Relaxed structures from a DFT study of S substituting for Ni at the Σ5 (310)[001] symmetric tilt grain boundary in fluorite NiSi2

They can include metastable forms and reference structures, such as a clean host or a free molecule. Learned potentials proposed many of the starting structures, and made any amorphous part.

A periodic cell (55 Ni, 1 S and 112 Si atoms), relaxed in r2SCAN with the first 26 atoms held:
168
Lattice="5.3861 8.5162 0 -5.3861 8.5162 0 0 0 24.5604" pbc="T T T"
Ni -2.555 5.174 0.981
Ni 2.831 5.174 0.981
Si -3.897 9 1.099
Si 1.489 9.001 1.099
Si -1.43 9.138 1.162
Si 3.956 9.138 1.162
Ni 0.074 2.162 1.95
Ni 0.074 10.678 1.95
Ni -0.148 6.167 22.592
Ni -0.148 14.683 22.592
Si -3.992 10.443 22.722
Si 1.394 10.443 22.722
Si -1.388 10.543 22.737
Si 3.998 10.544 22.737
Si -1.474 4.523 23.595
Si -1.474 13.039 23.595
Si 1.407 4.787 23.678
Ni -2.56 8.873 23.684
Ni 2.826 8.874 23.684
Si 1.407 13.303 23.678
Ni -4.142 7.049 24.383
Si -1.248 7.027 24.362
Ni 1.244 7.049 24.383
Si 4.138 7.027 24.362
Si 0.133 2.947 24.469
Si 0.133 11.463 24.469
Si -3.954 6.644 2.027
Si 1.432 6.644 2.028
Si -1.298 6.661 2.137
Si 4.087 6.661 2.137
Si -1.295 3.987 2.628
Si 1.466 3.995 2.634
Si -1.295 12.505 2.629
Si 1.468 12.51 2.634
Ni -2.61 8.309 3.015
Ni 2.777 8.307 3.023
Ni 0.08 5.713 3.648
Ni 0.082 14.23 3.645
Si -3.976 10.007 3.686
Si -1.251 10.014 3.71
Si 1.409 10.007 3.687
Si 4.139 10.013 3.712
Ni -2.618 11.717 4.492
Ni 2.772 11.717 4.497
Si -3.981 7.407 4.575
Si -1.252 7.425 4.62
Si 1.4 7.406 4.582
Si 4.139 7.422 4.625
Si -1.277 4.87 5.319
Si 1.426 4.862 5.316
Si -1.278 13.383 5.311
Si 1.427 13.382 5.314
Ni 0.1 0.606 5.424
Ni 0.087 9.124 5.424
Si -1.277 2.301 6.194
Si 1.453 2.306 6.201
Si -1.286 10.82 6.197
Si 1.449 10.819 6.194
Ni -2.633 6.549 6.254
Ni 2.753 6.54 6.264
Ni 0.077 4.006 6.994
Ni 0.071 12.522 6.982
Si -3.97 8.25 7.112
Si 1.409 8.244 7.101
Si 4.12 8.245 7.095
Si -1.272 8.253 7.103
Si -1.274 5.672 7.9
Si 1.397 5.673 7.921
Ni -2.592 9.939 7.913
Ni 2.796 9.922 7.896
Si -1.276 14.174 7.912
Si 1.389 14.196 7.899
Si 1.452 11.653 8.649
Si 1.423 3.129 8.689
Si -1.278 3.151 8.684
Si -1.24 11.654 8.707
Ni 0.031 7.367 8.766
Ni 0.03 15.881 8.768
Ni -2.63 4.81 9.533
Ni 2.768 4.787 9.572
Si 1.426 9.04 9.582
Si -3.972 9.07 9.592
Si -1.311 9.109 9.789
Si 4.043 9.073 9.778
Ni 0.084 2.295 10.268
Ni 0.193 10.826 10.272
Si -1.401 6.568 10.446
Si 3.996 6.558 10.447
Si -4.004 6.486 10.452
Si 1.378 6.465 10.456
Si -1.425 3.733 11.349
Si 1.499 3.842 11.277
Si 1.468 12.499 11.279
Ni 2.57 8.124 11.405
Ni -2.834 8.169 11.394
Si -1.379 12.134 11.364
Si 1.329 10.012 12.05
Si -4.324 9.937 12.114
Ni -1.17 9.946 12.07
Ni 4.065 9.989 12.082
Si -0.091 5.518 12.173
Si -0.121 14.05 12.189
Ni 2.559 11.881 13.235
Si 1.411 7.912 13.433
Si 3.935 8.048 13.369
Si -1.484 8.075 13.379
Si -3.92 7.912 13.456
S 2.629 4.745 13.572
Ni -0.145 6.402 14.223
Si -1.495 10.427 14.249
Ni 0.014 14.909 14.238
Si 3.949 10.411 14.293
Si 1.329 10.386 14.407
Si -3.883 10.476 14.359
Si -1.481 4.547 14.878
Si 1.335 13.063 14.881
Si 1.142 4.704 15.148
Si -1.275 13.202 15.165
Ni -2.763 8.707 15.307
Ni 2.622 8.729 15.294
Ni -0.013 2.837 15.852
Ni -0.099 11.348 15.881
Si -4.096 7.035 16.015
Si -1.427 7.034 15.991
Si 1.245 7.057 16.001
Si 4.001 7.065 15.976
Ni -2.761 5.292 16.781
Si -1.385 9.623 16.839
Si 4.022 9.651 16.831
Ni 2.625 5.353 16.861
Si -4.13 9.612 16.869
Si 1.243 9.625 16.888
Si -1.397 3.641 17.576
Si 1.298 3.631 17.629
Si -1.427 12.151 17.627
Si 1.275 12.155 17.595
Ni -0.086 7.906 17.71
Ni -0.082 16.431 17.707
Si -1.447 6.197 18.491
Si 1.284 6.236 18.535
Si 3.944 6.241 18.537
Ni -2.748 10.47 18.538
Ni 2.647 10.479 18.519
Si 1.288 14.717 18.483
Ni -0.068 4.498 19.273
Ni -0.075 13.021 19.275
Si -4.108 8.774 19.383
Si -1.418 8.771 19.39
Si 1.281 8.775 19.386
Si 3.971 8.774 19.397
Si -1.397 2.83 20.192
Si 1.278 2.834 20.196
Ni -2.797 7.082 20.202
Ni 2.588 7.104 20.245
Si -1.397 11.345 20.2
Si 1.282 11.357 20.182
Si -1.438 5.361 20.967
Si 1.254 5.36 21.001
Ni -0.033 9.651 21.045
Si -1.439 13.882 20.974
Si 1.255 13.872 20.998
Ni -0.033 1.132 21.05
Ni -2.77 12.22 21.839
Ni 2.616 12.217 21.837
Si -1.411 7.949 21.874
Si 3.979 7.956 21.89
Si -4.074 7.908 22.081
Si 1.309 7.915 22.096

A periodic cell (55 Ni, 1 S and 112 Si atoms), relaxed in r2SCAN with the first 26 atoms held:
168
Lattice="5.3861 8.5162 0 -5.3861 8.5162 0 0 0 24.5604" pbc="T T T"
Ni -2.555 5.174 0.981
Ni 2.831 5.174 0.981
Si -3.897 9 1.099
Si 1.489 9.001 1.099
Si -1.43 9.138 1.162
Si 3.956 9.138 1.162
Ni 0.074 2.162 1.95
Ni 0.074 10.678 1.95
Ni -0.148 6.167 22.592
Ni -0.148 14.683 22.592
Si -3.992 10.443 22.722
Si 1.394 10.443 22.722
Si -1.388 10.543 22.737
Si 3.998 10.544 22.737
Si -1.474 4.523 23.595
Si -1.474 13.039 23.595
Si 1.407 4.787 23.678
Ni -2.56 8.873 23.684
Ni 2.826 8.874 23.684
Si 1.407 13.303 23.678
Ni -4.142 7.049 24.383
Si -1.248 7.027 24.362
Ni 1.244 7.049 24.383
Si 4.138 7.027 24.362
Si 0.133 2.947 24.469
Si 0.133 11.463 24.469
Si -3.953 6.65 2.029
Si 1.43 6.648 2.027
Si -1.309 6.673 2.139
Si 4.082 6.667 2.139
Si -1.295 3.996 2.631
Si 1.461 4.008 2.625
Si -1.294 12.515 2.62
Si 1.461 12.52 2.637
Ni -2.618 8.324 3.022
Ni 2.772 8.318 3.015
Ni 0.077 5.729 3.647
Ni 0.08 14.243 3.648
Si -3.982 10.027 3.688
Si -1.257 10.036 3.71
Si 1.408 10.021 3.69
Si 4.126 10.032 3.709
Ni 2.763 11.734 4.507
Ni -2.624 11.751 4.481
Si -3.997 7.431 4.581
Si -1.25 7.443 4.616
Si 1.396 7.431 4.579
Si 4.133 7.442 4.62
Si -1.287 4.894 5.315
Si 1.42 4.891 5.32
Si -1.283 13.41 5.321
Si 1.423 13.405 5.32
Ni 0.074 0.634 5.428
Ni 0.087 9.151 5.429
Si -1.3 2.325 6.212
Si 1.434 2.346 6.179
Si -1.281 10.869 6.176
Si 1.438 10.852 6.216
Ni -2.637 6.577 6.258
Ni 2.752 6.579 6.26
Ni 0.058 4.029 6.993
Ni 0.069 12.557 7.002
Si -3.973 8.29 7.094
Si -1.277 8.282 7.089
Si 1.409 8.278 7.109
Si 4.097 8.295 7.108
Si -1.287 5.693 7.905
Si 1.394 5.701 7.906
Ni -2.6 9.997 7.862
Ni 2.761 9.968 7.947
Si -1.272 14.226 7.907
Si 1.386 14.235 7.91
Si -1.296 3.199 8.711
Si 1.43 3.179 8.682
Si 1.413 11.702 8.709
Ni 0.031 7.385 8.759
Si -1.244 11.679 8.751
Ni 0.041 15.949 8.762
Ni 2.772 4.829 9.547
Ni -2.649 4.868 9.577
Si 1.387 9.075 9.633
Si -3.986 9.168 9.562
Si -1.301 9.16 9.62
Si 4.071 9.145 9.779
Ni 0.106 2.397 10.3
Si -3.988 6.598 10.45
Si 4.019 6.575 10.424
Ni 0.152 10.855 10.383
Si 1.391 6.503 10.452
Si -1.403 6.624 10.459
Si 1.49 3.986 11.318
Ni -2.806 8.349 11.339
Si 1.46 12.544 11.343
Si -1.409 3.801 11.381
Ni 2.62 8.121 11.396
Si -1.388 12.319 11.4
Si 1.666 10.128 12.01
Si -4.342 9.984 12.126
Ni 4.075 10.024 12.085
Si -0.096 5.602 12.2
Si -0.052 14.161 12.184
S -1.02 9.115 12.517
Ni 2.653 11.912 13.304
Ni -2.79 11.965 13.281
Si 1.459 7.855 13.448
Si 3.908 8.017 13.379
Si -3.998 7.852 13.458
Si -1.737 7.393 13.58
Ni -0.003 6.21 14.32
Si -1.497 10.406 14.283
Si 3.986 10.373 14.328
Ni -0.081 14.852 14.256
Si 1.335 10.336 14.365
Si -4.018 10.393 14.407
Si 1.323 13.035 14.911
Si -1.45 13.053 14.92
Si -1.406 4.441 14.992
Si 1.337 4.468 14.986
Ni -2.768 8.713 15.321
Ni 2.649 8.71 15.305
Ni -0.075 11.28 15.869
Ni -0.038 2.721 15.97
Si -4.141 7.001 16.025
Si -1.36 7.017 16.037
Si 1.292 7.001 16.023
Si 3.989 7.001 16.002
Ni -2.747 5.302 16.787
Ni 2.638 5.297 16.826
Si -4.123 9.555 16.931
Si -1.377 9.595 16.866
Si 1.262 9.592 16.885
Si 4.009 9.578 16.887
Si -1.408 3.622 17.606
Si 1.302 3.617 17.619
Si -1.403 12.126 17.581
Si 1.286 12.138 17.58
Ni -0.063 7.89 17.735
Ni -0.088 16.376 17.75
Si -1.439 6.187 18.515
Si 1.301 6.189 18.512
Ni 2.635 10.466 18.536
Si -1.442 14.693 18.525
Si 1.295 14.688 18.502
Ni -2.734 10.457 18.552
Ni -0.066 4.485 19.279
Ni -0.062 12.979 19.268
Si -4.106 8.756 19.4
Si -1.405 8.755 19.409
Si 1.284 8.763 19.401
Si 3.969 8.757 19.403
Si -1.396 2.82 20.196
Si 1.283 2.825 20.194
Ni -2.792 7.071 20.214
Ni 2.592 7.079 20.227
Si -1.387 11.326 20.204
Si 1.282 11.334 20.195
Si 1.255 5.35 21.003
Si -1.432 5.352 20.975
Si -1.429 13.866 20.966
Si 1.252 13.861 20.996
Ni -0.035 1.126 21.053
Ni -0.03 9.633 21.064
Ni -2.767 12.216 21.838
Ni 2.617 12.214 21.839
Si -1.412 7.941 21.883
Si 3.975 7.947 21.887
Si -4.073 7.905 22.086
Si 1.315 7.903 22.093

A periodic cell (55 Ni, 1 S and 112 Si atoms), relaxed in r2SCAN with the first 26 atoms held:
168
Lattice="5.3861 8.5162 0 -5.3861 8.5162 0 0 0 24.5604" pbc="T T T"
Ni -2.555 5.174 0.981
Ni 2.831 5.174 0.981
Si -3.897 9 1.099
Si 1.489 9.001 1.099
Si -1.43 9.138 1.162
Si 3.956 9.138 1.162
Ni 0.074 2.162 1.95
Ni 0.074 10.678 1.95
Ni -0.148 6.167 22.592
Ni -0.148 14.683 22.592
Si -3.992 10.443 22.722
Si 1.394 10.443 22.722
Si -1.388 10.543 22.737
Si 3.998 10.544 22.737
Si -1.474 4.523 23.595
Si -1.474 13.039 23.595
Si 1.407 4.787 23.678
Ni -2.56 8.873 23.684
Ni 2.826 8.874 23.684
Si 1.407 13.303 23.678
Ni -4.142 7.049 24.383
Si -1.248 7.027 24.362
Ni 1.244 7.049 24.383
Si 4.138 7.027 24.362
Si 0.133 2.947 24.469
Si 0.133 11.463 24.469
Si -3.944 6.646 2.028
Si 1.445 6.646 2.028
Si -1.282 6.65 2.135
Si 4.101 6.654 2.137
Si -1.285 3.982 2.632
Si 1.481 3.985 2.631
Si -1.286 12.502 2.628
Si 1.481 12.5 2.639
Ni -2.589 8.302 3.015
Ni 2.791 8.305 3.019
Ni 0.107 5.696 3.639
Ni 0.102 14.219 3.649
Si -3.958 10.004 3.673
Si -1.23 10.002 3.719
Si 1.425 10.005 3.684
Si 4.157 10.005 3.714
Ni -2.598 11.702 4.494
Ni 2.793 11.701 4.509
Si -3.954 7.395 4.574
Si -1.211 7.417 4.608
Si 1.427 7.392 4.579
Si 4.161 7.418 4.617
Si -1.239 4.849 5.311
Si 1.449 4.851 5.316
Si -1.252 13.364 5.309
Si 1.46 13.373 5.315
Ni 0.131 0.601 5.406
Ni 0.124 9.112 5.428
Si -1.248 2.279 6.212
Ni -2.57 6.541 6.239
Ni 2.785 6.526 6.246
Si -3.904 10.812 6.208
Si -1.252 10.813 6.198
Si 1.488 10.794 6.218
Ni 0.104 3.982 6.991
Ni 0.106 12.498 6.981
Si 1.447 8.232 7.115
Si 4.162 8.234 7.083
Si -3.9 8.265 7.073
Si -1.238 8.256 7.104
Si -1.237 5.641 7.908
Si 1.425 5.657 7.903
Ni 2.842 9.894 7.939
Ni -2.546 9.955 7.93
Si 1.463 14.149 7.86
Si -1.218 14.17 7.882
Si -1.207 3.108 8.721
Si 1.461 3.139 8.713
Si -1.186 11.645 8.745
Si 1.46 11.615 8.681
Ni 0.152 15.865 8.678
Ni 0.053 7.355 8.767
Ni -2.6 4.764 9.528
Ni 2.82 4.821 9.572
Si -3.934 9.048 9.582
Si 1.5 8.988 9.638
Si -1.288 9.093 9.805
Si 4.061 9.028 9.898
Ni 0.179 2.281 10.346
Si 4.133 6.595 10.329
Si -3.959 6.444 10.411
Si -1.368 6.54 10.429
Si 1.536 6.562 10.445
Ni 0.222 10.779 10.359
Si 1.484 3.989 11.317
Si 1.477 12.483 11.299
Si -1.428 3.696 11.356
Ni -2.798 8.078 11.411
Si -1.376 12.228 11.392
Ni -1.452 10.04 12.019
Si 1.611 9.973 12.011
Si -3.894 10.055 12.025
Ni 3.985 9.989 12.064
Si -0.162 5.501 12.181
Si -0.09 14.078 12.171
S 2.545 6.715 12.578
Ni -2.811 11.839 13.32
Ni 2.543 11.89 13.282
Si -3.99 7.919 13.422
Si -1.494 8.035 13.376
Si 4.01 8.129 13.43
Si 1.121 8.105 13.531
Ni -0.031 14.867 14.245
Ni -0.184 6.298 14.264
Si -1.363 10.357 14.294
Si 3.928 10.45 14.316
Si -4.166 10.346 14.381
Si 1.201 10.479 14.415
Si 1.268 4.514 14.931
Si -1.479 13.05 14.941
Si -1.514 4.514 14.968
Si 1.284 13.06 14.955
Ni -2.782 8.734 15.283
Ni 2.56 8.78 15.264
Si 3.936 7.048 15.927
Ni -0.105 2.804 15.957
Si -4.131 7.022 16.004
Si -1.46 7.015 15.996
Si 1.217 7.028 15.96
Ni -0.112 11.383 16.001
Ni -2.8 5.309 16.83
Ni 2.586 5.352 16.786
Si -4.152 9.614 16.892
Si 1.225 9.644 16.908
Si 3.944 9.625 16.868
Si -1.426 9.65 16.855
Si -1.448 3.649 17.625
Si 1.263 3.66 17.598
Si -1.469 12.199 17.628
Ni -0.113 7.921 17.691
Si 1.256 12.171 17.659
Ni -0.121 16.422 17.686
Si -1.458 6.214 18.497
Si 1.257 6.229 18.486
Si 3.913 6.214 18.489
Ni -2.78 10.49 18.544
Si 1.245 14.729 18.5
Ni 2.615 10.484 18.564
Ni -0.083 4.511 19.281
Ni -0.109 13.031 19.308
Si -4.138 8.776 19.373
Si -1.435 8.785 19.387
Si 1.25 8.773 19.379
Si 3.956 8.775 19.393
Si -1.402 2.832 20.201
Si 1.256 2.844 20.199
Ni -2.813 7.097 20.198
Ni 2.572 7.094 20.206
Si -1.416 11.345 20.201
Si 1.252 11.364 20.205
Si -1.45 5.375 20.97
Si 1.247 5.36 20.994
Si -1.46 13.892 20.982
Si 1.246 13.881 21
Ni -0.045 1.127 21.053
Ni -0.049 9.646 21.051
Ni -2.781 12.22 21.845
Ni 2.611 12.225 21.84
Si -1.423 7.946 21.875
Si 3.965 7.945 21.877
Si -4.081 7.913 22.087
Si 1.304 7.915 22.086

A periodic cell (55 Ni, 1 S and 112 Si atoms), relaxed in r2SCAN with the first 26 atoms held:
168
Lattice="5.3861 8.5162 0 -5.3861 8.5162 0 0 0 24.5604" pbc="T T T"
Ni -2.555 5.174 0.981
Ni 2.831 5.174 0.981
Si -3.897 9 1.099
Si 1.489 9.001 1.099
Si -1.43 9.138 1.162
Si 3.956 9.138 1.162
Ni 0.074 2.162 1.95
Ni 0.074 10.678 1.95
Ni -0.148 6.167 22.592
Ni -0.148 14.683 22.592
Si -3.992 10.443 22.722
Si 1.394 10.443 22.722
Si -1.388 10.543 22.737
Si 3.998 10.544 22.737
Si -1.474 4.523 23.595
Si -1.474 13.039 23.595
Si 1.407 4.787 23.678
Ni -2.56 8.873 23.684
Ni 2.826 8.874 23.684
Si 1.407 13.303 23.678
Ni -4.142 7.049 24.383
Si -1.248 7.027 24.362
Ni 1.244 7.049 24.383
Si 4.138 7.027 24.362
Si 0.133 2.947 24.469
Si 0.133 11.463 24.469
Si -3.951 6.651 2.029
Si 1.437 6.651 2.028
Si -1.302 6.669 2.136
Si 4.086 6.668 2.138
Si -1.288 4 2.624
Si 1.466 4.006 2.632
Si -1.289 12.517 2.629
Si 1.467 12.525 2.635
Ni -2.608 8.321 3.019
Ni 2.779 8.322 3.018
Ni 0.083 5.728 3.64
Si -3.968 10.032 3.68
Si -1.253 10.035 3.71
Si 1.42 10.032 3.683
Si 4.137 10.036 3.708
Ni 0.084 14.25 3.651
Ni -2.615 11.743 4.495
Ni 2.78 11.743 4.492
Si -3.985 7.436 4.581
Si -1.234 7.449 4.616
Si 1.398 7.43 4.573
Si 4.147 7.456 4.62
Si -1.266 4.897 5.317
Si 1.431 4.896 5.31
Si -1.277 13.416 5.322
Si 1.439 13.41 5.315
Ni 0.102 0.658 5.42
Ni 0.1 9.162 5.417
Si -1.267 2.358 6.203
Si 1.461 2.352 6.211
Ni 2.749 6.581 6.247
Si -1.267 10.862 6.19
Si 1.456 10.864 6.197
Ni -2.616 6.578 6.25
Ni 0.091 4.066 7.01
Ni 0.085 12.563 6.986
Si -3.94 8.304 7.081
Si -1.264 8.294 7.087
Si 1.431 8.304 7.095
Si 4.1 8.306 7.076
Si -1.258 5.735 7.915
Si 1.422 5.735 7.928
Ni -2.563 9.983 7.913
Ni 2.801 9.995 7.909
Si -1.264 14.237 7.893
Si 1.408 14.248 7.908
Si -1.234 3.183 8.726
Si 1.462 3.187 8.685
Si -1.214 11.69 8.712
Si 1.446 11.704 8.683
Ni 0.039 15.961 8.688
Ni 0.049 7.465 8.76
Ni 2.82 4.838 9.57
Ni -2.597 4.852 9.555
Si -3.976 9.101 9.556
Si 1.432 9.132 9.596
Si 4.1 9.142 9.752
Si -1.303 9.193 9.809
Ni 0.182 2.374 10.321
Si -4.113 6.514 10.435
Si 1.39 6.514 10.422
Si -1.379 6.635 10.409
Ni 0.195 10.944 10.409
Si -1.234 15.044 10.491
Si 1.484 4.035 11.303
Ni 2.623 8.114 11.34
Si 1.459 12.629 11.27
Si -1.425 3.73 11.389
Ni -2.839 8.148 11.352
Si -1.391 12.376 11.364
Ni 4.03 10.009 12.002
Si -3.883 10.134 11.992
Ni -1.467 10.102 12.02
Si 1.571 10.082 12.003
Si -0.138 5.57 12.157
Si -1.113 14.003 13.111
Si 4.035 7.914 13.246
S 1.131 13.912 13.25
Si -4.164 8.002 13.318
Si -1.55 8.03 13.325
Ni 2.692 11.732 13.332
Ni -2.815 11.939 13.313
Si 1.446 7.884 13.377
Ni -0.086 6.363 14.199
Si -1.474 10.3 14.286
Si 4.071 10.26 14.291
Si 1.337 10.204 14.385
Si -4.142 10.366 14.357
Si -1.396 4.474 14.939
Si 1.269 4.519 14.939
Si 1.453 12.727 15.101
Si -1.511 12.838 15.118
Ni -2.905 8.634 15.229
Ni 2.764 8.569 15.238
Si -1.438 6.993 15.935
Ni -0.056 11.181 15.922
Ni -0.061 2.798 15.956
Si 4.106 6.896 16.005
Si -4.241 6.957 16.035
Si 1.267 6.965 15.967
Ni -2.807 5.266 16.775
Ni 2.636 5.254 16.807
Si -1.459 9.517 16.827
Si 1.323 9.488 16.873
Si -4.147 9.566 16.91
Si 4.002 9.575 16.868
Si -1.432 3.61 17.61
Si 1.286 3.595 17.635
Si -1.407 12.079 17.649
Ni -0.095 7.853 17.682
Si 1.268 12.08 17.666
Ni -0.09 16.427 17.813
Si -1.461 6.169 18.482
Si 1.281 6.171 18.488
Ni -2.744 10.424 18.547
Ni 2.634 10.431 18.546
Si -1.455 14.711 18.52
Si 1.28 14.708 18.511
Ni -0.084 4.471 19.276
Ni -0.08 12.994 19.29
Si -1.4 8.733 19.39
Si 1.252 8.735 19.382
Si -4.104 8.753 19.433
Si 3.958 8.755 19.439
Si -1.401 2.8 20.199
Si 1.274 2.811 20.19
Ni -2.782 7.059 20.214
Ni 2.567 7.064 20.218
Si -1.399 11.317 20.207
Si 1.275 11.327 20.202
Si -1.43 5.346 20.974
Si 1.237 5.341 20.998
Si -1.442 13.868 20.973
Si 1.252 13.86 21
Ni -0.034 1.124 21.078
Ni -0.037 9.63 21.055
Ni -2.776 12.211 21.833
Ni 2.615 12.209 21.835
Si -1.413 7.938 21.881
Si 3.962 7.938 21.883
Si -4.07 7.902 22.085
Si 1.308 7.902 22.091

A periodic cell (56 Ni and 112 Si atoms), relaxed in r2SCAN with the first 26 atoms held:
168
Lattice="5.3861 8.5162 0 -5.3861 8.5162 0 0 0 24.5604" pbc="T T T"
Ni -2.555 5.174 0.981
Ni 2.831 5.174 0.981
Si -3.897 9 1.099
Si 1.489 9.001 1.099
Si -1.43 9.138 1.162
Si 3.956 9.138 1.162
Ni 0.074 2.162 1.95
Ni 0.074 10.678 1.95
Ni -0.148 6.167 22.592
Ni -0.148 14.683 22.592
Si -3.992 10.443 22.722
Si 1.394 10.443 22.722
Si -1.388 10.543 22.737
Si 3.998 10.544 22.737
Si -1.474 4.523 23.595
Si -1.474 13.039 23.595
Si 1.407 4.787 23.678
Ni -2.56 8.873 23.684
Ni 2.826 8.874 23.684
Si 1.407 13.303 23.678
Ni -4.142 7.049 24.383
Si -1.248 7.027 24.362
Ni 1.244 7.049 24.383
Si 4.138 7.027 24.362
Si 0.133 2.947 24.469
Si 0.133 11.463 24.469
Si -3.954 6.641 2.031
Si 1.435 6.646 2.03
Si -1.297 6.659 2.139
Si 4.091 6.657 2.141
Si -1.293 3.987 2.63
Si 1.471 3.991 2.643
Si -1.292 12.5 2.634
Si 1.472 12.508 2.639
Ni -2.611 8.308 3.019
Ni 2.785 8.307 3.022
Ni 0.087 5.715 3.651
Si -3.98 10 3.702
Si -1.241 10.008 3.715
Si 1.414 10.008 3.687
Si 4.149 10.006 3.728
Ni 0.083 14.225 3.654
Ni -2.608 11.703 4.503
Ni 2.78 11.713 4.499
Si -3.981 7.405 4.585
Si -1.246 7.425 4.622
Si 1.414 7.404 4.586
Si 4.144 7.423 4.633
Si -1.265 4.862 5.321
Si 1.442 4.859 5.311
Si -1.269 13.375 5.327
Si 1.431 13.371 5.323
Ni 0.102 9.121 5.428
Ni 0.101 0.595 5.471
Si -1.272 2.308 6.212
Si -3.913 10.811 6.225
Si -1.281 10.803 6.213
Si 1.468 10.813 6.207
Ni -2.628 6.542 6.252
Ni 2.765 6.542 6.267
Ni 0.106 4.008 6.986
Ni 0.081 12.5 6.992
Si -1.266 8.246 7.097
Si 1.428 8.254 7.11
Si -3.964 8.223 7.154
Si 4.13 8.225 7.153
Si -1.244 5.674 7.886
Si 1.411 5.683 7.923
Ni 2.808 9.928 7.929
Si -1.267 14.167 7.917
Si 1.412 14.173 7.912
Ni -2.582 9.906 7.954
Si -1.199 3.112 8.708
Si 1.449 3.128 8.693
Si -1.239 11.642 8.722
Si 1.446 11.645 8.69
Ni 0.04 7.401 8.775
Ni 0.043 15.831 8.84
Ni -2.565 4.772 9.497
Ni 2.781 4.791 9.567
Si -3.963 9.006 9.641
Si 1.396 9.1 9.601
Si -1.308 9.131 9.849
Si 4.09 9.1 9.801
Ni 0.194 2.3 10.344
Si 1.4 6.488 10.441
Si -1.388 6.554 10.42
Ni 0.161 10.916 10.395
Si -4.01 6.386 10.535
Si 4.021 6.494 10.541
Si -1.373 3.756 11.329
Si 1.472 3.979 11.315
Si 1.497 12.555 11.279
Ni 2.568 8.148 11.371
Si -1.398 12.343 11.391
Ni -2.815 8.044 11.464
Si -3.913 10.037 12.05
Ni -1.457 10.051 12.046
Si 1.496 10.092 12.026
Ni 3.973 10.064 12.034
Si -0.096 5.587 12.181
Ni 1.423 14.192 12.829
Si -0.775 14.172 12.914
Si 4.013 8.051 13.319
Ni 2.623 11.948 13.262
Ni -2.777 11.961 13.306
Si 1.436 7.949 13.415
Si -1.531 8.049 13.41
Si -4.192 7.856 13.464
Ni -0.054 6.392 14.224
Si -1.46 10.359 14.301
Si 3.994 10.433 14.282
Si -4.125 10.433 14.369
Si 1.36 10.363 14.387
Si -1.44 4.556 14.93
Si 1.291 4.557 14.928
Si 1.291 13.107 14.861
Si -1.441 13.019 14.992
Ni -2.887 8.715 15.274
Ni 2.716 8.691 15.252
Ni -0.074 2.851 15.943
Si -1.438 7.048 15.938
Si 4.083 6.993 15.945
Ni -0.053 11.298 15.891
Si -4.242 6.991 15.957
Si 1.275 7.037 15.974
Ni -2.814 5.33 16.752
Ni 2.657 5.326 16.767
Si -1.44 9.609 16.826
Si -4.154 9.633 16.916
Si 1.293 9.588 16.866
Si 4.003 9.637 16.863
Si -1.45 3.67 17.587
Si 1.298 3.662 17.601
Si 1.274 12.149 17.608
Si -1.403 12.151 17.606
Ni -0.095 7.917 17.674
Ni -0.093 16.455 17.764
Si -1.465 6.22 18.466
Si 1.285 6.219 18.466
Si 3.939 6.228 18.496
Ni -2.74 10.492 18.542
Ni 2.632 10.481 18.536
Si 1.279 14.746 18.492
Ni -0.081 4.518 19.252
Ni -0.075 13.029 19.279
Si -4.101 8.787 19.399
Si -1.411 8.776 19.382
Si 1.262 8.776 19.372
Si 3.954 8.784 19.411
Si -1.393 2.835 20.187
Si 1.269 2.848 20.183
Ni -2.787 7.092 20.208
Ni 2.571 7.089 20.204
Si -1.391 11.352 20.2
Si 1.27 11.359 20.186
Si -1.434 5.369 20.962
Si 1.244 5.362 20.99
Ni -0.036 9.649 21.049
Si -1.445 13.887 20.964
Si 1.256 13.881 20.991
Ni -0.035 1.14 21.058
Ni -2.776 12.223 21.835
Ni 2.617 12.221 21.831
Si -1.409 7.949 21.876
Si 3.969 7.95 21.875
Si -4.074 7.911 22.082
Si 1.306 7.909 22.084
